Relaxed structures: amorphous Si18In14Te49Se19

A learned potential made each cell by melting and quenching, and DFT then relaxed it at 0 K.

A cell of the glass, with its volume free (14 In, 19 Se, 18 Si and 49 Te atoms), relaxed in r2SCAN+rVV10:
100
Lattice="15.0313 0 0 0 15.0313 0 0 0 15.0313" pbc="T T T"
In 14.135 9.23 -0.001
Te 6.714 9.825 0.436
Si 10.203 5.839 0.826
Si 2.682 7.626 0.83
Te 0.206 4.374 0.887
Te 1.846 0.262 1.33
Te 11.157 0.263 1.329
Te 7.91 5.928 1.799
Te 7.166 14.191 1.943
Te 4.918 3.949 1.953
Si 0.911 6.49 2.016
In 2.314 3.013 2.051
Te 13.81 12.418 2.208
Se 4.364 8.035 2.339
Te 13.798 7.798 2.424
Se 3.706 11.943 2.452
In 4.349 14.557 2.46
In 6.399 11.454 2.636
Te 9.883 2.321 2.661
Te 11.744 5.001 2.724
Te 10.245 9.272 3.244
Si 12.02 13.868 3.254
In 0.768 14.954 3.998
Se 1.784 6.019 4.102
Si 2.934 7.992 4.128
Se 1.365 9.65 4.08
Se 10.152 12.857 4.193
Si 2.892 11.32 4.508
In 10.82 6.956 4.716
Te 4.647 1.031 4.787
Te 13.158 0.294 4.948
Te 2.194 2.304 4.901
Te 8.667 0.93 5.049
Si 10.958 10.828 5.048
Te 7.606 3.457 5.081
Te 6.875 11.154 5.348
Se 13.208 10.982 5.428
Te 1.701 13.048 5.831
Se 4.301 8.05 5.941
Si 4.564 10.349 5.876
Se 8.733 6.632 6.274
Te 13.03 7.069 6.406
Se 11.126 3.463 6.461
Si 9.104 4.495 6.801
Te 14.821 3.45 6.95
Se 4.883 4.456 7.101
Te 6.652 14.941 7.195
Si 12.742 4.798 7.411
Te 10.172 10.225 7.38
Si 12.59 10.944 7.64
Te 1.243 5.705 7.889
Te 3.99 11.326 8.115
Te 12.588 13.419 8.235
In 6.004 2.405 8.34
Te 6.66 8.259 8.535
Te 9.094 14.503 8.521
Se 2.711 2.125 8.636
Te 14.558 9.715 8.594
Si 3.264 4.367 8.683
Te 8.35 3.888 9.196
Si 4.685 9.388 9.588
Si 12.48 4.752 9.767
Te 2.471 8.189 9.825
In 6.412 5.888 9.946
Te 11.147 6.868 9.989
Se 3.073 14.159 10.083
Te 14.629 0.478 10.163
Te 7.191 12.025 10.246
Se 11.462 2.787 10.513
Si 3.385 1.29 10.644
Se 4.125 4.857 10.719
Se 14.472 4.466 10.912
Se 5.664 1.612 10.982
Te 12.18 13.165 11.072
Te 0.585 11.84 11.159
In 5.387 13.941 11.231
In 13.758 9.736 11.29
In 9.273 13.79 11.28
Si 13.552 2.43 11.362
Te 11.105 10.607 11.522
Te 5.326 10.452 11.768
Si 0.554 0.562 12.494
Se 2.314 2.066 12.527
In 10.05 6.506 12.495
Te 7.221 6.817 12.534
In 1.998 7.845 12.565
Te 14.185 7.424 12.834
Se 8.533 0.156 13.366
Se 13.813 1.681 13.517
Te 1.053 13.336 13.481
Te 4.824 13.61 13.937
Te 10.301 4.042 14.008
Te 3.584 6.138 14.061
In 7.41 4.654 14.358
Te 8.583 11.498 14.384
Si 7.246 13.638 14.47
Te 10.805 8.03 14.745
Te 1.987 9.828 14.745
Te 5.71 2.516 14.753
Te 12.591 11.583 14.864

A cell of the glass, with its volume free (14 In, 19 Se, 18 Si and 49 Te atoms), relaxed in r2SCAN+rVV10:
100
Lattice="14.9775 0 0 0 14.9775 0 0 0 14.9775" pbc="T T T"
Te 3.51 5.931 0.04
Te 11.523 10.119 0.123
In 8.887 9.193 0.386
Se 8.643 14.169 0.405
In 1.642 11.694 0.607
Te 13.154 2.373 0.819
Se 14.879 8.732 0.874
Te 12.393 14.731 0.978
Te 3.148 14.1 1.114
In 10.668 3.506 1.317
Te 7.177 5.585 1.277
Te 3.714 9.922 1.541
In 2.035 7.628 1.942
Si 4.863 5.227 2.07
Te 11.402 6.21 2.054
Se 14.69 12.115 2.348
Se 0.604 5.134 2.452
Te 3.904 2.935 2.716
Si 14.556 9.925 2.782
Se 8.112 8.816 2.86
In 8.949 5.911 3.558
Te 10.861 11.94 3.601
Te 7.241 2.413 3.653
Se 12.58 9.187 3.741
Se 9.685 3.187 3.8
Te 6.085 13.216 3.776
Si 2.329 4.576 3.87
In 13.336 5.313 3.89
Se 1.322 0.614 4.049
Te 3.92 6.564 4.085
Te 10.05 14.591 4.055
Si 9.01 10.369 4.356
Te 13.162 2.515 4.632
Te 1.104 9.215 4.716
Si 7.094 11.444 5.173
In 7.46 0.152 5.477
Si 0.571 2.136 5.551
Si 13.784 8.57 5.614
Te 7.299 5.74 5.839
Se 5.592 9.854 5.764
Se 13.814 13.064 5.831
Te 2.825 12.864 5.946
Si 0.756 14.243 5.913
Se 1.718 4.068 5.988
Se 9.865 9.127 6.043
Se 13.527 6.416 6.196
In 11.662 14.542 6.411
Te 4.982 1.739 6.641
In 7.48 8.388 6.842
Te 11.837 2.346 7.094
Te 7.683 12.788 7.363
Se 0.502 0.962 7.479
Te 13.234 9.883 7.711
Te 8.812 1.556 7.907
In 6.851 3.676 7.927
Te 2.289 8.642 8.195
Te 10.317 12.754 8.198
In 2.488 11.455 8.346
Te 10.638 6.369 8.356
Te 4.837 5.83 8.484
Te 4.334 0.275 8.911
Si 12.372 8.054 9.233
Te 7.737 8.823 9.574
Te 0.335 12.781 9.577
Se 14.201 6.831 9.806
In 7.009 0.708 9.998
Te 2.782 2.552 10.018
Te 4.74 11.332 10.064
Si 5.683 7.565 10.175
Si 3.798 9.003 10.156
Te 7.181 3.382 10.85
Te 10.585 5.305 10.877
Te 12.269 14.283 10.856
In 4.634 4.57 11.117
Te 11.455 9.479 11.112
Te 13.772 3.117 11.274
Si 13.082 5.564 11.345
Te 1.977 5.549 11.531
Te 7.713 13.497 11.519
Si 1.223 3.176 11.949
Si 0.985 13.244 11.921
Se 3.15 14.065 11.988
Se 6.066 6.661 12.239
Te 2.439 8.777 12.277
Te 14.364 0.134 12.559
Te 10.45 1.559 12.611
Te 11.325 12.527 12.839
Se 0.544 11.445 13.219
Si 11.439 8.229 13.359
Te 6.949 10.213 13.535
Te 13.359 6.549 13.644
Se 9.497 7.142 13.814
Si 6.934 14.129 13.811
Si 3.327 0.317 13.904
Te 5.627 1.353 13.953
In 4.658 8.458 14.017
Te 1.672 2.214 14.25
Te 8.876 3.188 14.237
Si 10.549 14.558 14.178
Te 5.44 12.289 14.795

A cell of the glass, with its volume free (14 In, 19 Se, 18 Si and 49 Te atoms), relaxed in r2SCAN+rVV10:
100
Lattice="15.0454 0 0 0 15.0454 0 0 0 15.0454" pbc="T T T"
Te 2.074 14.524 0.003
Te 1.857 8.069 0.063
Te 14.689 0.786 0.172
Si 6.825 3.407 0.397
Se 8.985 9.401 0.591
Te 0.889 5.415 1.039
Te 12.112 11.456 1.014
Te 3.666 1.444 1.161
Te 5.062 4.995 1.205
Se 8.114 12.99 1.333
In 10.567 13.94 1.406
Se 7.772 2.122 2.116
Si 8.499 10.948 2.224
Te 12.513 7.329 2.331
Te 4.237 13.006 2.497
Te 14.314 11.87 2.702
In 14.291 14.691 2.727
Te 11.63 3.49 2.994
Te 2.331 8.9 3.077
Si 9.092 3.511 3.363
Se 8.358 5.635 3.358
Se 6.74 10.067 3.424
Te 10.62 10.845 3.513
In 14.876 7.803 3.774
Te 1.277 1.136 3.975
Te 11.677 14.431 4.022
In 2.407 11.592 4.081
Si 5.911 12.087 4.134
Si 11.467 1.783 4.814
Te 3.714 3.234 5.101
Te 7.768 13.493 5.05
Te 4.496 5.87 5.237
Te 0.273 5.495 5.309
Te 5.905 0.477 5.379
Te 9.106 2.263 5.628
In 9.367 6.072 5.694
Se 9.601 8.652 5.811
Te 0.493 12.793 5.849
Te 13.837 9.598 5.966
Si 1.933 14.892 6.034
Te 4.496 11.664 6.276
Te 13.37 1.823 6.507
Si 2.319 6.281 6.474
Si 4.137 14.205 6.654
Te 11.821 5.206 6.864
Se 2.591 8.512 6.944
Te 11.941 12.311 7.266
Te 10.139 14.404 7.543
Si 3.134 2.853 7.604
Te 7.584 4.873 7.649
In 12.55 7.785 7.701
Si 0.596 9.255 7.812
Se 1.473 1.224 7.872
Si 8.97 8.916 7.946
Si 12.022 0.788 8.382
Te 6.877 7.5 8.383
Se 8.072 10.888 8.398
Te 2.491 5.034 8.666
Si 4.589 14.734 8.949
In 10.103 4.552 9.035
Te 1.324 11.308 9.041
Te 4.999 2.18 9.128
Se 14.705 7.758 9.226
Se 10.729 8.622 9.433
Te 6.959 13.989 9.408
In 10.512 11.406 9.539
Te 13.577 14.202 9.519
Se 10.874 2.112 9.923
Se 14.022 4.905 10.478
Se 4.678 9.627 10.917
Te 3.222 13.856 10.909
In 5.537 12.249 10.959
In 6.638 7.72 11.311
In 0.801 9.772 11.395
Te 10.058 5.679 11.537
Se 14.019 0.679 11.65
In 12.721 3.042 11.72
Te 9.865 12.906 11.722
Te 7.927 2.046 11.799
Se 5.957 5.296 11.754
Te 13.14 10.282 11.97
Te 1.952 7.212 12.181
Se 8.628 9.089 12.187
Te 1.878 3.269 12.326
Si 0.309 5.229 12.296
Si 8 4.456 12.367
In 12.022 14.309 12.787
Si 4.548 10.107 13.195
Te 13.9 12.344 13.665
Te 5.846 1.693 13.813
Te 2.26 10.845 13.824
Te 6.206 11.988 13.798
Si 7.455 9.697 14
Si 14.114 5.501 14.284
Se 5.545 8.425 14.385
Te 10.387 0.771 14.473
Te 12.531 3.545 14.467
Se 8.529 4.68 14.595
Te 12.952 7.759 14.696
In 2.96 3.774 14.822

A cell of the glass, with its volume free (14 In, 19 Se, 18 Si and 49 Te atoms), relaxed in r2SCAN+rVV10:
100
Lattice="15.097 0 0 0 15.097 0 0 0 15.097" pbc="T T T"
Se 4.362 7.139 0.132
Se 3.6 13.433 0.064
Si 10.582 0.426 0.173
Se 0.451 1.85 0.169
Te 14.958 8.599 0.261
Si 3.799 11.301 0.832
In 13.903 11.362 0.877
Te 11.208 10.665 0.996
Si 6.053 2.491 1.113
Se 7.941 5.867 1.156
In 13.759 6.244 1.259
In 2.065 7.183 1.368
Te 6.845 0.095 1.479
Te 6.172 10.665 1.473
Te 3.612 2.545 1.796
Si 5.263 8.323 1.822
Si 12.8 14.995 2.242
In 11.072 3.487 2.363
Si 7.179 4.114 2.506
Te 10.311 14.492 2.468
Te 0.835 4.95 2.608
Se 11.658 6.13 2.753
Si 6.966 7.118 2.82
Te 2.323 11.032 2.892
Te 14.564 13.291 2.951
Te 13.326 2.127 3.286
Te 3.364 8.527 3.625
Te 8.724 8.523 3.861
Te 5.584 5.399 4.081
Te 8.952 3.678 4.2
Te 4.162 14.373 4.28
Te 12.966 10.415 4.452
Te 0.563 6.506 4.971
Te 5.258 11.911 4.974
In 12.875 6.205 5.169
Te 8.225 0.573 5.322
Te 1.031 1.585 5.421
Te 11.734 8.574 6.131
Te 7.022 9.283 6.069
Te 12.067 3.689 6.253
In 13.598 12.458 6.29
In 7.23 13.294 6.449
Te 11.817 14.613 6.391
Si 4.19 0.081 6.679
Se 4.903 2.243 6.798
Te 9.018 11.023 6.976
Te 0.612 8.976 7.113
Te 1.267 12.727 7.14
Si 1.937 0.131 7.224
Si 7.153 1.933 7.154
In 14.44 2.518 7.424
Se 7.638 4.132 7.703
Se 4.758 6.385 7.947
Te 5.25 13.729 8.413
In 2.841 8.119 8.612
Te 13.029 0.411 8.686
Te 5.05 10.031 8.66
Te 12.627 11.245 8.809
Se 0.106 4.502 8.918
Te 11.167 3.903 8.953
Se 7.917 1.034 9.117
Te 12.39 7.349 9.144
Si 14.13 9.191 9.114
Se 8.235 7.532 9.158
Se 1.623 0.859 9.35
Si 5.878 7.744 9.388
Si 7.371 3.149 9.798
In 8.994 10.022 9.767
In 0.972 13.459 9.936
Si 13.425 4.209 10.274
Se 5.162 3.347 10.464
Te 7.583 12.191 10.761
Te 1.794 7.279 11.043
Te 3.292 12.537 11.217
Te 0.246 9.554 11.304
Te 13.775 12.516 11.293
Te 9.073 3.893 11.493
Te 12.937 6.249 11.672
In 8.146 6.557 11.722
Se 6.199 0.131 11.808
Te 13.835 2.218 11.825
Te 5.473 7.328 11.831
Te 10.981 9.656 11.86
Si 5.179 2.036 12.368
Se 3.099 1.313 12.985
Te 9.857 14.449 13.086
Te 7.156 11.342 13.403
Si 2.454 12.234 13.505
Te 9.713 7.922 13.624
Se 1.693 4.707 13.724
Si 14.812 3.471 13.817
In 10.068 11.654 13.768
Te 0.067 13.025 13.892
Te 6.095 3.697 13.995
In 7.077 14.215 13.995
Se 3.071 10.114 14.115
Se 12.991 4.635 14.448
Si 2.461 2.72 14.659
Se 12.836 0.139 15.047
Te 9.772 2.769 15.087

A cell of the glass, with its volume free (14 In, 19 Se, 18 Si and 49 Te atoms), relaxed in r2SCAN+rVV10:
100
Lattice="15.0676 0 0 0 15.0676 0 0 0 15.0676" pbc="T T T"
Te 5.866 13.357 0.495
Se 8.987 10.696 0.619
Te 13.371 11.167 0.574
Te 2.02 12.626 0.627
In 8.148 1.378 0.728
Se 4.471 3.991 0.894
Se 9.75 14.33 0.882
Te 13.937 14.923 1.172
Te 13.219 5.189 1.374
Si 13.43 8.816 1.441
Te 0.689 7.945 1.756
Si 11.006 4.102 1.899
Te 0.285 2.038 1.969
Te 4.81 9.745 2.185
In 2.009 10.372 2.237
In 11.015 11.164 2.217
Se 9.354 5.383 2.714
Si 5.61 12.148 2.717
In 4.576 2.484 2.99
Te 2.478 0.567 3.125
Te 7.183 1.402 3.372
Te 11.34 2.092 3.375
Te 11.855 8.601 3.438
Te 4.368 6.964 3.693
Te 7.906 12.452 3.73
In 14.155 13.819 3.757
Te 1.333 4.667 4.019
Te 8.057 8.596 4.141
In 8.9 3.467 4.492
Te 11.562 12.774 4.464
Te 4.17 13.233 4.451
In 14.053 2.792 4.562
Te 0.716 11.549 4.582
Te 4.129 4.415 5.119
In 13.223 10.479 5.13
Si 6.331 7.189 5.251
Si 7.413 10.709 5.431
Te 13.045 5.092 5.919
Se 0.99 7.867 5.937
Te 14.138 0.395 6.053
Te 6.916 4.866 6.127
Si 0.396 5.647 6.117
Te 4.967 10.817 6.152
Te 2.976 1.504 6.427
Te 6.99 14.78 6.833
Te 9.919 6.53 6.957
Te 10.243 2.521 7.091
Te 9.064 11.069 7.258
Te 1.631 14.378 7.441
Te 5.599 8.202 7.471
Te 12.812 9.307 7.645
Si 0.143 8.581 7.933
In 8.409 8.505 8.123
Si 8.88 0.674 8.165
Te 1.471 4.779 8.242
Te 1.651 10.461 8.63
Te 4.321 2.368 8.673
Si 5.334 0.057 8.758
Se 3.823 13.487 8.833
Te 10.587 14.015 8.913
In 9.729 4.664 8.998
Se 12.954 2.19 9.632
Te 15.012 6.646 9.589
Te 7.166 3.835 10.037
Si 8.026 1.424 10.208
Si 11.518 0.623 10.54
Se 1.416 1.237 10.64
Te 12.371 10.799 10.641
Se 4.132 7.901 10.823
Se 6.41 14.995 10.789
Te 8.616 9.166 10.866
In 0.164 11.041 10.885
Te 11.465 5.535 11.035
Si 14.347 1.611 11.369
Se 9.738 1.562 11.706
In 6.499 7.746 11.885
Se 1.297 13.057 12.061
In 11.181 8.407 12.156
Te 13.041 14.669 12.242
Se 3.779 3.705 12.404
Te 8.573 12.627 12.537
Si 1.993 2.289 12.592
Si 3.455 8.92 12.722
Te 7.035 5.127 12.769
Se 1.202 9.506 13.037
Se 4.44 10.947 12.977
Te 14.833 3.367 13.114
Se 13.535 7.453 13.078
In 9.837 5.132 13.257
Te 11.039 11.307 13.251
Si 2.264 11.585 13.467
Se 6.531 1.58 13.777
Se 2.838 0.906 14.221
Si 4.496 2.51 14.257
Te 3.68 7.281 14.653
Se 10.228 7.363 14.703
Te 10.478 2.874 14.815
Te 6.423 7.556 14.758
Si 8.334 12.816 15.049
Si 12.52 7.214 15.055

A cell of the glass, with its volume free (14 In, 19 Se, 18 Si and 49 Te atoms), relaxed in r2SCAN+rVV10:
100
Lattice="15.0595 0 0 0 15.0595 0 0 0 15.0595" pbc="T T T"
Se 9.237 0.296 0.07
Te 8.599 7.446 0.067
Si 9.264 2.57 0.193
Te 13.013 15.02 0.302
In 0.084 6.914 0.524
Si 4.61 14.529 0.508
In 14.11 2.541 0.596
Te 6.963 3.599 0.634
Te 2.582 5.527 0.748
Te 12.996 5.152 0.89
In 2.455 10.193 1.515
Si 10.973 0.621 1.567
Te 11.098 10.773 1.74
Te 4.197 1.587 1.903
Te 1.425 1.402 2.007
Se 10.579 2.849 2.02
Te 5.125 9.18 2.011
In 13.862 11.097 2.038
Te 5.34 12.636 2.076
Te 8.081 12.646 2.475
Te 0.295 8.726 2.644
Te 4.291 6.616 2.774
Te 2.355 12.472 3.322
Se 7.437 1.142 3.39
Se 13.596 2.134 3.481
Te 11.901 7.614 3.816
Te 11.038 14.48 3.789
In 13.074 4.944 3.949
Te 14.738 12.958 3.873
Si 0.638 2.619 4.135
Si 8.561 14.437 4.234
Te 8.777 5.248 4.455
Te 0.81 5.055 4.598
In 6.991 3.048 5.141
Se 5.769 7.486 5.087
Te 4.274 3.818 5.223
Te 10.907 3.868 5.604
Te 2.217 9.042 5.808
Se 4.869 15.009 5.824
Te 9.111 9.835 5.922
Te 1.184 1.026 5.979
Si 11.316 8.673 6.007
Te 5.647 11.228 6.303
Si 4.637 8.904 6.413
Se 8.456 13.678 6.378
Si 3.574 1.707 6.463
In 8.089 7.259 6.465
Te 12.979 10.47 6.708
Te 12.437 0.968 7.287
In 9.765 0.438 7.77
Te 7.915 2.59 7.785
Te 10.931 6.845 7.808
Se 14.521 6.988 7.768
Si 1.457 8.077 8
In 5.934 0.575 8.137
Te 2.577 13.182 8.078
Si 4.821 8.05 8.585
Si 13.863 9.041 8.579
Si 4.751 11.912 8.557
Se 3.778 1.971 8.71
Se 3.01 6.623 8.822
Te 6.846 6.625 8.899
Te 15.039 3.085 8.952
Se 0.799 9.802 9.38
Si 12.748 2.171 9.499
Se 11.279 3.889 9.814
Si 10.512 8.407 9.815
Te 8.806 10.282 9.814
Te 6.386 13.414 9.792
Te 4.493 9.998 10.191
Se 12.599 9.156 10.466
Te 1.556 13.299 10.602
Te 9.773 14.883 10.562
Te 6.927 3.508 11.238
In 9.624 2.478 11.272
Si 0.278 3.843 11.314
Se 12.735 0.911 11.471
Te 2.77 4.386 11.526
Se 9.904 6.866 11.477
Te 13.688 5.68 11.849
Te 3.927 13.881 12.014
Te 5.615 7.117 12.393
Si 9.032 10.474 12.364
Te 15.026 1.718 12.679
Te 0.278 7.719 12.821
Te 10.823 12.211 12.781
Si 9.871 8.397 13.197
In 2.97 6.853 13.327
In 5.816 2.186 13.438
In 7.718 5.311 13.448
Se 10.215 3.75 13.543
Se 7.238 11.254 13.518
Te 3.1 2.69 13.721
Se 12.053 8.586 13.834
Te 2.904 9.941 13.777
Se 6.205 14.712 13.928
In 5.762 9.235 14.24
Te 14.409 11.54 14.362
Si 12.024 10.799 14.453
Te 2.433 13.836 14.475
